Relaxed structures from a DFT study of TaCl5 adsorbed on bare Co(0001)

They can include metastable forms and reference structures, such as a clean host or a free molecule. Learned potentials proposed many of the starting structures, and made any amorphous part.

A slab (Cl5Co64Ta, net moment 114.8 μB), relaxed in r2SCAN+rVV10 with the first 32 atoms held:
70
Lattice="9.8533 0 0 -4.9267 8.5332 0 0 0 27" pbc="T T F"
Co 0 1.422 5
Co 2.463 1.422 5
Co 4.927 1.422 5
Co 7.39 1.422 5
Co -1.232 3.555 5
Co 1.232 3.555 5
Co 3.695 3.555 5
Co 6.158 3.555 5
Co -2.463 5.689 5
Co 0 5.689 5
Co 2.463 5.689 5
Co 4.927 5.689 5
Co -3.695 7.822 5
Co -1.232 7.822 5
Co 1.232 7.822 5
Co 3.695 7.822 5
Co 1.232 0.711 7.001
Co 3.695 0.711 7.001
Co 6.158 0.711 7.001
Co 8.622 0.711 7.001
Co 0 2.844 7.001
Co 2.463 2.844 7.001
Co 4.927 2.844 7.001
Co 7.39 2.844 7.001
Co -1.232 4.978 7.001
Co 1.232 4.978 7.001
Co 3.695 4.978 7.001
Co 6.158 4.978 7.001
Co -2.463 7.111 7.001
Co 0 7.111 7.001
Co 2.463 7.111 7.001
Co 4.927 7.111 7.001
Co -0.074 1.466 9.031
Co 6.113 3.582 9.035
Co -0.041 5.71 9.043
Co 2.423 5.713 9.04
Co 1.193 7.847 9.043
Co 4.886 1.44 9.078
Co 7.352 1.437 9.065
Co 2.465 1.454 9.056
Co -1.263 3.582 9.065
Co 1.196 3.561 9.089
Co 3.644 3.581 9.068
Co -2.499 5.716 9.078
Co 4.879 5.72 9.068
Co -3.721 7.806 9.055
Co -1.293 7.858 9.093
Co 3.673 7.851 9.089
Co 1.2 0.73 10.847
Co -0.025 7.126 10.949
Co 6.138 0.729 10.964
Co 4.89 2.885 10.969
Co 7.363 2.86 10.96
Co -1.257 4.986 10.964
Co 1.2 5.022 10.961
Co 3.661 4.998 10.966
Co 6.105 4.99 10.969
Co 2.41 7.117 10.961
Co 3.685 0.735 11.115
Co 8.602 0.734 11.053
Co -0.029 2.85 11.053
Co 2.412 2.865 11.077
Co -2.489 7.108 11.115
Co 4.884 7.146 11.077
Ta 1.834 0.363 13.143
Cl 1.19 2.855 13.142
Cl 4.28 8.209 13.141
Cl 4.133 1.006 13.423
Cl -2.499 6.582 13.423
Cl 1.45 0.583 15.46

A slab (Cl5Co64Ta, net moment 115 μB), relaxed in r2SCAN+rVV10 with the first 32 atoms held:
70
Lattice="9.8533 0 0 -4.9267 8.5332 0 0 0 27" pbc="T T F"
Co 0 1.422 5
Co 2.463 1.422 5
Co 4.927 1.422 5
Co 7.39 1.422 5
Co -1.232 3.555 5
Co 1.232 3.555 5
Co 3.695 3.555 5
Co 6.158 3.555 5
Co -2.463 5.689 5
Co 0 5.689 5
Co 2.463 5.689 5
Co 4.927 5.689 5
Co -3.695 7.822 5
Co -1.232 7.822 5
Co 1.232 7.822 5
Co 3.695 7.822 5
Co 1.232 0.711 7.001
Co 3.695 0.711 7.001
Co 6.158 0.711 7.001
Co 8.622 0.711 7.001
Co 0 2.844 7.001
Co 2.463 2.844 7.001
Co 4.927 2.844 7.001
Co 7.39 2.844 7.001
Co -1.232 4.978 7.001
Co 1.232 4.978 7.001
Co 3.695 4.978 7.001
Co 6.158 4.978 7.001
Co -2.463 7.111 7.001
Co 0 7.111 7.001
Co 2.463 7.111 7.001
Co 4.927 7.111 7.001
Co 7.351 1.438 9.049
Co 3.654 3.581 9.046
Co 6.113 3.569 9.037
Co 2.424 5.713 9.039
Co 1.194 7.839 9.044
Co 2.432 1.423 9.076
Co 4.87 1.431 9.083
Co -0.053 1.451 9.06
Co -1.268 3.58 9.074
Co 1.185 3.566 9.051
Co -2.5 5.703 9.056
Co -0.051 5.71 9.056
Co 4.889 5.727 9.067
Co -3.736 7.835 9.098
Co 3.678 7.848 9.082
Co -1.279 7.866 9.085
Co 2.436 2.885 10.949
Co 1.212 4.996 10.949
Co 6.12 4.969 10.939
Co 1.194 0.735 11.028
Co 6.132 0.72 10.962
Co 8.568 0.741 11
Co -0.024 2.903 11.028
Co 4.895 2.863 10.966
Co 7.349 2.865 10.962
Co -1.237 4.99 11.034
Co 3.649 4.989 10.965
Co -0.005 7.124 10.959
Co 2.432 7.132 10.959
Co 3.654 0.748 11.127
Co -2.451 7.096 11.053
Co 4.887 7.092 11.092
Cl 0.14 1.559 13.083
Cl -1.776 6.171 13.221
Ta -3.143 8.198 13.214
Cl 3.735 1.089 13.448
Cl 4.735 6.761 13.389
Cl -3.246 8.283 15.57

A slab (Cl5Co64Ta, net moment 102.6 μB), relaxed in rev-vdW-DF2 with the first 32 atoms held:
70
Lattice="9.8918 0 0 -4.9459 8.5665 0 0 0 27.1053" pbc="T T F"
Co 0 1.428 5.019
Co 2.473 1.428 5.019
Co 4.946 1.428 5.019
Co 7.419 1.428 5.019
Co -1.237 3.569 5.019
Co 1.237 3.569 5.019
Co 3.709 3.569 5.019
Co 6.182 3.569 5.019
Co -2.473 5.711 5.019
Co 0 5.711 5.019
Co 2.473 5.711 5.019
Co 4.946 5.711 5.019
Co -3.709 7.853 5.019
Co -1.237 7.853 5.019
Co 1.237 7.853 5.019
Co 3.709 7.853 5.019
Co 1.237 0.714 7.028
Co 3.709 0.714 7.028
Co 6.182 0.714 7.028
Co 8.656 0.714 7.028
Co 0 2.855 7.028
Co 2.473 2.855 7.028
Co 4.946 2.855 7.028
Co 7.419 2.855 7.028
Co -1.237 4.997 7.028
Co 1.237 4.997 7.028
Co 3.709 4.997 7.028
Co 6.182 4.997 7.028
Co -2.473 7.139 7.028
Co 0 7.139 7.028
Co 2.473 7.139 7.028
Co 4.946 7.139 7.028
Co -0.025 1.442 9.021
Co 2.51 1.433 9.062
Co 4.948 1.422 9.071
Co 7.425 1.422 9.077
Co -1.228 3.567 9.077
Co 1.241 3.552 9.075
Co 3.706 3.566 9.07
Co 6.183 3.569 9.057
Co -2.467 5.712 9.071
Co 0.001 5.71 9.051
Co 2.478 5.708 9.052
Co 4.947 5.715 9.071
Co -3.696 7.818 9.062
Co -1.254 7.863 9.099
Co 1.238 7.852 9.051
Co 3.726 7.857 9.075
Co 1.235 0.714 10.876
Co 6.197 0.708 10.988
Co 4.954 2.865 10.993
Co 7.423 2.853 10.995
Co -1.224 4.987 10.988
Co 1.239 5.017 10.979
Co 3.706 4.999 10.989
Co 6.177 4.985 10.993
Co 0.019 7.127 10.979
Co 2.457 7.127 10.979
Co 3.736 0.717 11.117
Co 8.661 0.703 11.055
Co 0.012 2.856 11.055
Co 2.46 2.874 11.068
Co -2.463 7.114 11.117
Co 4.923 7.14 11.068
Ta 1.897 0.332 13.148
Cl 1.229 2.794 13.145
Cl 4.377 8.246 13.145
Cl 4.204 0.987 13.392
Cl -2.463 6.573 13.392
Cl 1.554 0.53 15.485

A slab (Cl5Co64Ta, net moment 104.8 μB), relaxed in vdW-DF2 with the first 32 atoms held:
70
Lattice="10.2031 0 0 -5.1016 8.8362 0 0 0 27.9585" pbc="T T F"
Co 0 1.472 5.178
Co 2.55 1.472 5.178
Co 5.102 1.472 5.178
Co 7.652 1.472 5.178
Co -1.276 3.681 5.178
Co 1.276 3.681 5.178
Co 3.826 3.681 5.178
Co 6.377 3.681 5.178
Co -2.55 5.891 5.178
Co 0 5.891 5.178
Co 2.55 5.891 5.178
Co 5.102 5.891 5.178
Co -3.826 8.1 5.178
Co -1.276 8.1 5.178
Co 1.276 8.1 5.178
Co 3.826 8.1 5.178
Co 1.276 0.736 7.249
Co 3.826 0.736 7.249
Co 6.377 0.736 7.249
Co 8.928 0.736 7.249
Co 0 2.945 7.249
Co 2.55 2.945 7.249
Co 5.102 2.945 7.249
Co 7.652 2.945 7.249
Co -1.276 5.155 7.249
Co 1.276 5.155 7.249
Co 3.826 5.155 7.249
Co 6.377 5.155 7.249
Co -2.55 7.363 7.249
Co 0 7.363 7.249
Co 2.55 7.363 7.249
Co 5.102 7.363 7.249
Co -0.009 1.479 9.331
Co 6.387 3.678 9.333
Co 0.006 5.888 9.332
Co 2.564 5.886 9.333
Co 1.282 8.099 9.332
Co 2.591 1.473 9.374
Co 5.106 1.462 9.365
Co 7.67 1.465 9.364
Co -1.26 3.675 9.362
Co 1.287 3.663 9.359
Co 3.829 3.676 9.354
Co -2.538 5.897 9.366
Co 5.109 5.894 9.353
Co -3.803 8.07 9.369
Co -1.293 8.111 9.4
Co 3.847 8.106 9.36
Co 1.299 0.728 11.283
Co 6.404 0.729 11.323
Co 7.662 2.943 11.337
Co 5.12 2.96 11.324
Co -1.256 5.142 11.324
Co 6.375 5.135 11.325
Co 1.28 5.184 11.311
Co 3.83 5.157 11.328
Co 2.532 7.349 11.311
Co 0.024 7.351 11.316
Co 8.944 0.725 11.405
Co 0.017 2.948 11.388
Co 2.546 2.98 11.402
Co 5.073 7.354 11.387
Co 3.864 0.741 11.49
Co -2.538 7.335 11.489
Ta 1.949 0.393 13.685
Cl 1.333 2.91 13.662
Cl 4.534 8.603 13.669
Cl 4.299 1.012 13.931
Cl -2.603 6.867 13.94
Cl 1.59 0.615 16.055
